Relaxed structures: YZrCu4Si4

The amount of Fe in YZrCu4Si4 was varied, by putting it in place of one Cu atom in cells of 40, 20 and 10 atoms. In each cell the atoms and the lattice relaxed.

YZrCu4Si4 (P4/mmm), relaxed in r2SCAN (our DFT code):
{"group": "P4/mmm", "cell": {"a": 3.865, "c": 9.967}, "sites": [["Cu", "4i", 0, 0.5, 0.2536], ["Si", "2g", 0, 0, 0.385], ["Si", "2h", 0.5, 0.5, 0.1179], ["Y", "1a", 0, 0, 0], ["Zr", "1d", 0.5, 0.5, 0.5]]}

YZrCu4Si4 (P4/mmm), relaxed in MS-B86bl (VASP):
{"group": "P4/mmm", "cell": {"a": 3.878, "c": 9.915}, "sites": [["Cu", "4i", 0, 0.5, 0.2538], ["Si", "2g", 0, 0, 0.3845], ["Si", "2h", 0.5, 0.5, 0.1184], ["Y", "1a", 0, 0, 0], ["Zr", "1d", 0.5, 0.5, 0.5]]}

YZrCu4Si4 (P4/mmm), relaxed in HSE06 (our DFT code):
{"group": "P4/mmm", "cell": {"a": 3.867, "c": 10.034}, "sites": [["Cu", "4i", 0, 0.5, 0.2535], ["Si", "2g", 0, 0, 0.3861], ["Si", "2h", 0.5, 0.5, 0.1164], ["Y", "1a", 0, 0, 0], ["Zr", "1d", 0.5, 0.5, 0.5]]}

Fe substituting for Cu in YZrCu4Si4 (P4/mmm), 6.25% Fe, spin-polarized, relaxed in PBEsol (our DFT code):
{"group": "Imm2", "cell": {"a": 7.672, "b": 7.678, "c": 19.822}, "sites": [["Cu", "2a", 0, 0, 0.1244], ["Cu", "2a", 0, 0, 0.6223], ["Cu", "2a", 0, 0, 0.8767], ["Cu", "2b", 0, 0.5, 0.1236], ["Cu", "2b", 0, 0.5, 0.3751], ["Cu", "2b", 0, 0.5, 0.6236], ["Cu", "2b", 0, 0.5, 0.8787], ["Cu", "8e", 0.2497, 0.2504, 0.1232], ["Cu", "8e", 0.2499, 0.2497, 0.8768], ["Fe", "2a", 0, 0, 0.3768], ["Si", "4c", 0.2411, 0, 0.4406], ["Si", "4c", 0.2489, 0.5, 0.0563], ["Si", "4c", 0.2492, 0.5, 0.4423], ["Si", "4c", 0.2497, 0, 0.0575], ["Si", "4d", 0, 0.2422, 0.3112], ["Si", "4d", 0, 0.2494, 0.691], ["Si", "4d", 0, 0.2504, 0.8092], ["Si", "4d", 0, 0.2505, 0.1919], ["Y", "4c", 0.2496, 0.5, 0.7506], ["Y", "4c", 0.2498, 0.5, 0.2499], ["Zr", "4d", 0, 0.2494, 0.4988], ["Zr", "4d", 0, 0.2509, 0.0002]]}

Fe substituting for Cu in YZrCu4Si4 (P4/mmm), 6.25% Fe, spin-polarized, relaxed in r2SCAN (our DFT code) (doubtful):
{"group": "Imm2", "cell": {"a": 7.745, "b": 7.746, "c": 19.862}, "sites": [["Cu", "2a", 0, 0, 0.124], ["Cu", "2a", 0, 0, 0.6222], ["Cu", "2a", 0, 0, 0.8769], ["Cu", "2b", 0, 0.5, 0.1235], ["Cu", "2b", 0, 0.5, 0.3756], ["Cu", "2b", 0, 0.5, 0.6234], ["Cu", "2b", 0, 0.5, 0.8779], ["Cu", "8e", 0.2486, 0.2488, 0.8768], ["Cu", "8e", 0.2498, 0.2502, 0.1232], ["Fe", "2a", 0, 0, 0.3779], ["Si", "4c", 0.2448, 0, 0.441], ["Si", "4c", 0.2493, 0.5, 0.0568], ["Si", "4c", 0.2497, 0, 0.0576], ["Si", "4c", 0.2498, 0.5, 0.4425], ["Si", "4d", 0, 0.2441, 0.3109], ["Si", "4d", 0, 0.2494, 0.6906], ["Si", "4d", 0, 0.2496, 0.8091], ["Si", "4d", 0, 0.25, 0.1913], ["Y", "4c", 0.2497, 0.5, 0.7508], ["Y", "4c", 0.2497, 0.5, 0.2497], ["Zr", "4d", 0, 0.2483, 0.4983], ["Zr", "4d", 0, 0.2501, 0.0006]]}

Fe substituting for Cu in YZrCu4Si4 (P4/mmm), 6.25% Fe, spin-polarized, relaxed in HSE06 (our DFT code) (doubtful):
{"group": "Imm2", "cell": {"a": 7.751, "b": 7.753, "c": 20.006}, "sites": [["Cu", "2a", 0, 0, 0.1236], ["Cu", "2a", 0, 0, 0.3758], ["Cu", "2a", 0, 0, 0.6235], ["Cu", "2a", 0, 0, 0.8775], ["Cu", "2b", 0, 0.5, 0.1242], ["Cu", "2b", 0, 0.5, 0.6223], ["Cu", "2b", 0, 0.5, 0.8769], ["Cu", "8e", 0.2475, 0.2522, 0.8768], ["Cu", "8e", 0.2498, 0.2497, 0.1232], ["Fe", "2b", 0, 0.5, 0.378], ["Si", "4c", 0.2453, 0.5, 0.4416], ["Si", "4c", 0.2494, 0, 0.0562], ["Si", "4c", 0.2495, 0.5, 0.0571], ["Si", "4c", 0.2498, 0.5, 0.9433], ["Si", "4d", 0, 0.2501, 0.1919], ["Si", "4d", 0, 0.2507, 0.6913], ["Si", "4d", 0, 0.2508, 0.8081], ["Si", "4d", 0, 0.2552, 0.31], ["Y", "4c", 0.2496, 0, 0.7508], ["Y", "4c", 0.2498, 0, 0.2496], ["Zr", "4d", 0, 0.2505, 0.0008], ["Zr", "4d", 0, 0.2511, 0.4985]]}

Fe substituting for Cu in YZrCu4Si4 (P4/mmm), 12.5% Fe, spin-polarized, relaxed in PBEsol (our DFT code):
20
Lattice="-3.8307 3.8283 0 -3.8307 -3.8283 0 0 -3.8283 9.9304" pbc="T T T"
Y -3.831 0.007 0.008
Y -3.831 3.822 0.008
Si -5.69 -1.914 1.204
Si -1.971 -1.914 1.204
Fe -3.831 -1.914 2.523
Cu -5.746 0 2.516
Cu -1.915 0 2.516
Cu -3.831 1.914 2.522
Si -3.831 -3.77 3.795
Si -3.831 -0.059 3.795
Zr -5.748 -1.914 4.95
Zr -1.914 -1.914 4.95
Si -3.831 -3.833 6.087
Si -3.831 0.005 6.087
Cu -3.831 -5.742 7.423
Cu -5.746 -3.828 7.411
Cu -1.915 -3.828 7.411
Cu -3.831 -1.914 7.415
Si -5.747 -1.914 8.775
Si -1.915 -1.914 8.775

Fe substituting for Cu in YZrCu4Si4 (P4/mmm), 12.5% Fe, spin-polarized, relaxed in r2SCAN (our DFT code):
20
Lattice="-3.8695 3.873 0 -3.8695 -3.873 0 0 -3.873 9.9259" pbc="T T T"
Y -3.87 0.005 0.007
Y -3.869 3.868 0.007
Si -5.757 -1.936 1.205
Si -1.982 -1.936 1.205
Fe -3.869 -1.936 2.539
Cu -5.804 0 2.516
Cu -1.935 0 2.516
Cu -3.869 1.936 2.519
Si -3.87 -3.83 3.797
Si -3.87 -0.043 3.797
Zr -5.798 -1.936 4.941
Zr -1.941 -1.936 4.941
Si -3.87 -3.878 6.092
Si -3.87 0.005 6.092
Cu -3.87 -5.809 7.416
Cu -5.804 -3.873 7.409
Cu -1.935 -3.873 7.409
Cu -3.87 -1.936 7.405
Si -5.804 -1.936 8.761
Si -1.935 -1.936 8.761

Fe substituting for Cu in YZrCu4Si4 (P4/mmm), 12.5% Fe, spin-polarized, relaxed in HSE06 (our DFT code):
20
Lattice="-3.8747 3.88 0 -3.8747 -3.88 0 0 -3.88 9.9907" pbc="T T T"
Y -3.875 0.003 0.005
Y -3.875 3.877 0.005
Si -5.767 -1.94 1.194
Si -1.983 -1.94 1.194
Cu -5.812 0 2.53
Cu -1.937 0 2.53
Cu -3.875 1.94 2.535
Fe -3.875 -1.94 2.56
Si -3.875 -3.839 3.836
Si -3.875 -0.041 3.836
Zr -5.801 -1.94 4.974
Zr -1.948 -1.94 4.974
Si -3.875 -3.884 6.122
Si -3.875 0.004 6.122
Cu -3.875 -5.82 7.462
Cu -5.812 -3.88 7.459
Cu -1.937 -3.88 7.459
Cu -3.875 -1.94 7.457
Si -5.813 -1.94 8.832
Si -1.937 -1.94 8.832

Fe substituting for Cu in YZrCu4Si4 (P4/mmm), 25% Fe, spin-polarized, relaxed in PBEsol (our DFT code):
10
Lattice="3.8201 0 0 0 3.8185 0 0 0 9.9181" pbc="T T T"
Y 0 0 0.019
Si 1.91 1.909 1.235
Cu 1.91 0 2.511
Fe 0 1.909 2.524
Si 0 0 3.761
Zr 1.91 1.909 4.934
Si 0 0 6.063
Cu 1.91 0 7.402
Cu 0 1.909 7.409
Si 1.91 1.909 8.774

Fe substituting for Cu in YZrCu4Si4 (P4/mmm), 25% Fe, spin-polarized, relaxed in r2SCAN (our DFT code):
10
Lattice="3.8641 0 0 0 3.8792 0 0 0 9.9051" pbc="T T T"
Y 0 0 0.012
Si 1.932 1.94 1.229
Cu 1.932 0 2.505
Fe 0 1.94 2.542
Si 0 0 3.765
Zr 1.932 1.94 4.913
Si 0 0 6.072
Cu 1.932 0 7.397
Cu 0 1.94 7.39
Si 1.932 1.94 8.749

Fe substituting for Cu in YZrCu4Si4 (P4/mmm), 25% Fe, spin-polarized, relaxed in MS-B86bl (VASP):
10
Lattice="3.8767 0 0 0 3.884 0 0 0 9.8598" pbc="T T T"
Y 0 0 0.018
Si 1.938 1.942 1.229
Cu 1.938 0 2.5
Fe 0 1.942 2.523
Si 0 0 3.741
Zr 1.938 1.942 4.889
Si 0 0 6.045
Cu 1.938 0 7.358
Cu 0 1.942 7.358
Si 1.938 1.942 8.708

Fe substituting for Cu in YZrCu4Si4 (P4/mmm), 25% Fe, spin-polarized, relaxed in HSE06 (our DFT code) (doubtful):
10
Lattice="3.8418 0 0 0 3.9209 0 0 0 10.0389" pbc="T T T"
Si 1.921 1.96 1.202
Cu 1.921 0 2.513
Fe 0 1.96 2.627
Si 0 0 3.87
Zr 1.921 1.96 4.964
Si 0 0 6.168
Cu 1.921 0 7.517
Cu 0 1.96 7.477
Si 1.921 1.96 8.878
Y 0 0 9.998
